Relaxed surfaces of ZrRu (Pm-3m)

Miller indices refer to the conventional cell with roughly a = 3.3 Å. A slab's termination, or an adsorbate's site, needn't be the most stable one. Unless it was free, the lattice is the bulk crystal's, which may come from another functional.

A (110) slab (7 Ru and 7 Zr atoms), relaxed in r2SCAN:
14
Lattice="3.2591 0 0 0 4.6091 0 0 0 28.8272" pbc="T T F"
Zr 0 0 7.458
Ru 1.63 2.305 7.696
Ru 1.63 0 9.805
Zr 0 2.305 9.776
Zr 0 0 12.097
Ru 1.63 2.305 12.131
Ru 1.63 0 14.414
Zr 0 2.305 14.414
Zr 0 0 16.731
Ru 1.63 2.305 16.696
Ru 1.63 0 19.023
Zr 0 2.305 19.052
Ru 1.63 2.305 21.132
Zr 0 0 21.37

A (211) slab (12 Ru and 12 Zr atoms), relaxed in r2SCAN:
24
Lattice="4.6091 0 0 0 5.6449 0 0 0 29.6357" pbc="T T F"
Zr 0 5.596 7.585
Ru 0 2.968 7.795
Zr 2.305 3.698 8.746
Ru 2.305 0.806 8.867
Zr 0 1.892 10.148
Ru 0 4.727 10.176
Ru 2.305 2.83 11.504
Zr 2.305 5.632 11.46
Ru 0 0.936 12.834
Zr 0 3.767 12.827
Zr 2.305 1.873 14.144
Ru 2.305 4.704 14.16
Zr 0 0.009 15.492
Ru 0 2.822 15.476
Ru 2.305 0.946 16.802
Zr 2.305 3.76 16.809
Ru 0 4.697 18.131
Zr 0 1.894 18.175
Ru 2.305 2.8 19.459
Zr 2.305 5.635 19.488
Ru 0 1.076 20.769
Zr 0 3.828 20.89
Ru 2.305 4.559 21.841
Zr 2.305 1.931 22.051

A (210) slab (22 Ru and 22 Zr atoms), relaxed in r2SCAN:
44
Lattice="6.5182 0 0 0 7.2876 0 0 0 31.0327" pbc="T T F"
Ru 1.63 6.797 7.819
Zr 0.049 1.536 8.271
Zr 3.21 1.536 8.271
Ru 1.63 3.482 9.103
Ru 4.889 3.516 9.141
Zr 3.266 5.771 9.566
Zr 6.511 5.771 9.566
Ru 4.889 0.661 10.394
Ru 1.63 0.712 10.451
Zr 3.266 2.907 11.158
Zr 6.511 2.907 11.158
Ru 1.63 5.118 11.855
Ru 4.889 5.106 11.886
Zr 3.26 7.262 12.564
Zr 6.518 7.262 12.564
Ru 1.63 2.174 13.353
Ru 4.889 2.175 13.357
Zr 3.26 4.374 14.057
Zr 6.517 4.374 14.057
Ru 1.63 6.551 14.782
Ru 4.889 6.557 14.79
Zr 0 1.458 15.516
Zr 3.259 1.458 15.516
Ru 1.63 3.645 16.242
Ru 4.889 3.652 16.251
Zr 0.001 5.829 16.976
Zr 3.258 5.829 16.976
Ru 1.63 0.741 17.676
Ru 4.889 0.741 17.679
Zr 0.001 2.941 18.468
Zr 3.258 2.941 18.468
Ru 1.63 5.096 19.147
Ru 4.889 5.085 19.177
Zr 0.007 0.008 19.874
Zr 3.252 0.008 19.874
Ru 4.889 2.203 20.582
Ru 1.63 2.254 20.638
Zr 0.007 4.431 21.467
Zr 3.252 4.431 21.467
Ru 1.63 6.686 21.892
Ru 4.889 6.721 21.929
Zr 3.308 1.379 22.762
Zr 6.469 1.379 22.762
Ru 4.889 3.406 23.214

A (100) slab (10 Ru and 10 Zr atoms), relaxed in r2SCAN:
20
Lattice="4.6091 0 0 0 4.6091 0 0 0 31.2955" pbc="T T F"
Ru 2.305 0 7.853
Zr 0 0 9.101
Zr 2.305 2.305 9.101
Ru 0 2.305 10.721
Ru 2.305 0 10.786
Zr 0 0 12.386
Zr 2.305 2.305 12.386
Ru 2.305 0 14.015
Ru 0 2.305 14.01
Zr 0 0 15.648
Zr 2.305 2.305 15.648
Ru 2.305 0 17.285
Ru 0 2.305 17.28
Zr 0 0 18.909
Zr 2.305 2.305 18.909
Ru 0 2.305 20.51
Ru 2.305 0 20.575
Zr 0 0 22.194
Zr 2.305 2.305 22.194
Ru 0 2.305 23.442

A (320) slab (30 Ru and 30 Zr atoms), relaxed in r2SCAN:
60
Lattice="6.5182 0 0 0 11.7509 0 0 0 28.5587" pbc="T T F"
Ru 1.63 11.649 7.754
Zr 0.045 1.964 8.005
Zr 3.214 1.964 8.005
Ru 4.889 4.051 8.649
Ru 1.63 4.033 8.656
Zr 3.262 6.313 8.812
Zr 6.516 6.313 8.812
Ru 1.63 8.427 9.448
Ru 4.889 8.449 9.473
Zr 0.005 10.775 9.6
Zr 3.255 10.775 9.6
Ru 1.63 1.349 10.24
Ru 4.889 1.305 10.178
Zr 3.265 3.629 10.715
Zr 6.512 3.629 10.715
Ru 1.63 5.881 11.158
Ru 4.889 5.877 11.168
Zr 3.26 8.139 11.539
Zr 6.517 8.139 11.539
Ru 1.63 10.404 11.979
Ru 4.889 10.394 12.004
Zr 3.26 0.856 12.415
Zr 6.517 0.856 12.415
Ru 1.63 3.148 12.954
Ru 4.889 3.15 12.958
Zr 0 5.452 13.404
Zr 3.259 5.452 13.404
Ru 1.63 7.698 13.857
Ru 4.889 7.7 13.866
Zr 0 9.943 14.279
Zr 3.259 9.943 14.279
Ru 1.63 0.435 14.693
Ru 4.889 0.437 14.702
Zr 0 2.684 15.155
Zr 3.259 2.684 15.155
Ru 1.63 4.985 15.601
Ru 4.889 4.987 15.604
Zr 0.001 7.279 16.144
Zr 3.258 7.279 16.144
Ru 1.63 9.492 16.555
Ru 4.889 9.482 16.58
Zr 0.001 11.747 17.02
Zr 3.258 11.747 17.02
Ru 1.63 2.258 17.391
Ru 4.889 2.255 17.4
Zr 0.006 4.506 17.843
Zr 3.253 4.506 17.843
Ru 4.889 6.786 18.318
Ru 1.63 6.83 18.381
Zr 3.264 9.111 18.959
Zr 6.514 9.111 18.959
Ru 1.63 11.437 19.086
Ru 4.889 11.459 19.111
Zr 0.002 1.822 19.746
Zr 3.257 1.822 19.746
Ru 1.63 4.084 19.91
Ru 4.889 4.102 19.903
Zr 3.304 6.171 20.554
Zr 6.474 6.171 20.554
Ru 4.889 8.237 20.805

A (320) slab (15 Ru and 15 Zr atoms), relaxed in r2SCAN with the first 12 atoms held:
30
Lattice="3.2591 0 0 0 11.7509 0 0 0 28.1067" pbc="T T F"
Zr 0 8.135 11.568
Ru 1.63 10.395 12.02
Zr 0 0.904 12.472
Ru 1.63 3.164 12.923
Zr 0 5.423 13.375
Ru 1.63 7.683 13.827
Zr 0 9.943 14.279
Ru 1.63 0.452 14.731
Zr 0 2.712 15.183
Ru 1.63 4.972 15.635
Zr 0 7.231 16.087
Ru 1.63 9.491 16.539
Ru 1.63 11.638 7.763
Zr 0 1.898 7.963
Ru 1.63 4.112 8.638
Zr 0 6.34 8.809
Ru 1.63 8.42 9.456
Zr 0 10.795 9.652
Ru 1.63 1.357 10.268
Zr 0 3.626 10.665
Ru 1.63 5.883 11.161
Zr 0 0.012 16.999
Ru 1.63 2.27 17.429
Zr 0 4.506 17.851
Ru 1.63 6.825 18.411
Zr 0 9.147 18.881
Ru 1.63 11.391 19.059
Zr 0 1.796 19.754
Ru 1.63 4.105 19.949
Zr 0 6.056 20.54

A (221) slab (28 Ru and 28 Zr atoms), relaxed in r2SCAN:
56
Lattice="7.2876 0 0 -2.915 8.7451 0 0 0 30.2091" pbc="T T F"
Zr 4.368 8.744 7.669
Ru 0.781 2.38 8.289
Ru -0.807 7.294 8.311
Zr 2.985 0.971 8.517
Zr 1.465 5.36 8.658
Ru 2.293 8.018 9.206
Ru 3.541 3.644 9.312
Zr 5.812 2.05 9.587
Zr 4.421 6.217 9.568
Ru 0.724 0.235 10.281
Ru -0.663 4.635 10.254
Zr 0.001 7.322 10.744
Zr 1.462 2.883 10.752
Ru 3.648 1.198 11.319
Ru 2.165 5.597 11.289
Zr 4.364 3.887 11.827
Zr 2.933 8.261 11.794
Ru 6.548 2.181 12.397
Ru 5.091 6.554 12.388
Zr 1.458 0.481 12.941
Zr -0.004 4.862 12.909
Ru 2.192 3.162 13.501
Ru 0.732 7.529 13.503
Zr 4.383 1.451 14.009
Zr 2.909 5.837 14.01
Ru 5.101 4.131 14.564
Ru 3.648 8.502 14.563
Zr -0.001 2.44 15.103
Zr -1.457 6.791 15.106
Ru 2.182 0.729 15.646
Ru 0.729 5.1 15.645
Zr 2.921 3.394 16.199
Zr 1.447 7.779 16.201
Ru 5.098 1.702 16.706
Ru 3.638 6.069 16.708
Zr -0.001 0.004 17.268
Zr -1.453 4.369 17.301
Ru 0.739 2.676 17.822
Ru -0.718 7.05 17.812
Zr 2.897 0.97 18.415
Zr 1.466 5.344 18.382
Ru 3.665 3.634 18.92
Ru 2.182 8.033 18.89
Zr 5.829 1.909 19.465
Zr 4.368 6.348 19.458
Ru 0.734 0.251 19.928
Ru -0.795 4.596 19.955
Zr 1.409 3.014 20.641
Zr 0.018 7.181 20.622
Ru 2.289 5.587 20.897
Ru 3.537 1.213 21.003
Zr 4.365 3.871 21.551
Zr 2.845 8.26 21.692
Ru 6.637 1.937 21.898
Ru -2.239 6.851 21.92
Zr 1.462 0.487 22.54

A (311) slab (30 Ru and 30 Zr atoms), relaxed in r2SCAN:
60
Lattice="7.9831 0 0 -2.661 8.8257 0 0 0 29.7398" pbc="T T F"
Zr 0.108 0.033 7.713
Ru 2.77 0.854 8.308
Ru 1.482 5.245 8.267
Zr 5.288 1.722 8.513
Zr 4.043 5.897 8.515
Ru -0.113 2.201 9.072
Ru -1.512 6.937 9.064
Zr 1.326 7.615 9.316
Zr 2.578 3.191 9.386
Ru 3.956 8.408 9.929
Ru 5.223 3.983 10.002
Zr -0.049 4.82 10.308
Zr 1.363 0.397 10.508
Ru 2.669 5.629 10.939
Ru 4.019 1.202 10.965
Zr 6.649 2.012 11.428
Zr 5.317 6.411 11.425
Ru 1.33 2.836 11.939
Ru 0.024 7.2 11.922
Zr 3.971 3.611 12.391
Zr 2.64 8.012 12.367
Ru 6.65 4.413 12.913
Ru 5.31 8.822 12.93
Zr 2.668 0.803 13.412
Zr 1.318 5.214 13.366
Ru 5.318 1.604 13.896
Ru 3.982 6.016 13.893
Zr 0.005 2.415 14.392
Zr -1.325 6.815 14.384
Ru 2.658 3.211 14.879
Ru 1.334 7.62 14.86
Zr 3.986 8.417 15.348
Zr 5.317 4.017 15.356
Ru 1.335 0.402 15.844
Ru 0.009 4.816 15.847
Zr 3.984 1.203 16.328
Zr 2.673 5.618 16.374
Ru 6.664 2.01 16.81
Ru 5.324 6.418 16.827
Zr 0.02 7.22 17.349
Zr 1.352 2.82 17.373
Ru 3.967 3.632 17.818
Ru 2.662 7.995 17.801
Zr -1.325 4.42 18.314
Zr -2.658 8.819 18.312
Ru 2.634 0.804 18.774
Ru 1.323 5.203 18.801
Zr 5.289 1.609 19.232
Zr 4.041 6.012 19.432
Ru -1.232 6.849 19.738
Ru 0.035 2.423 19.811
Zr 2.666 3.216 20.424
Zr 1.414 7.64 20.353
Ru 5.504 3.894 20.676
Ru 4.105 8.631 20.668
Zr 1.365 0.284 21.226
Zr -0.051 4.934 21.225
Ru 3.882 1.152 21.431
Ru 2.51 5.586 21.473
Zr 6.545 1.973 22.027
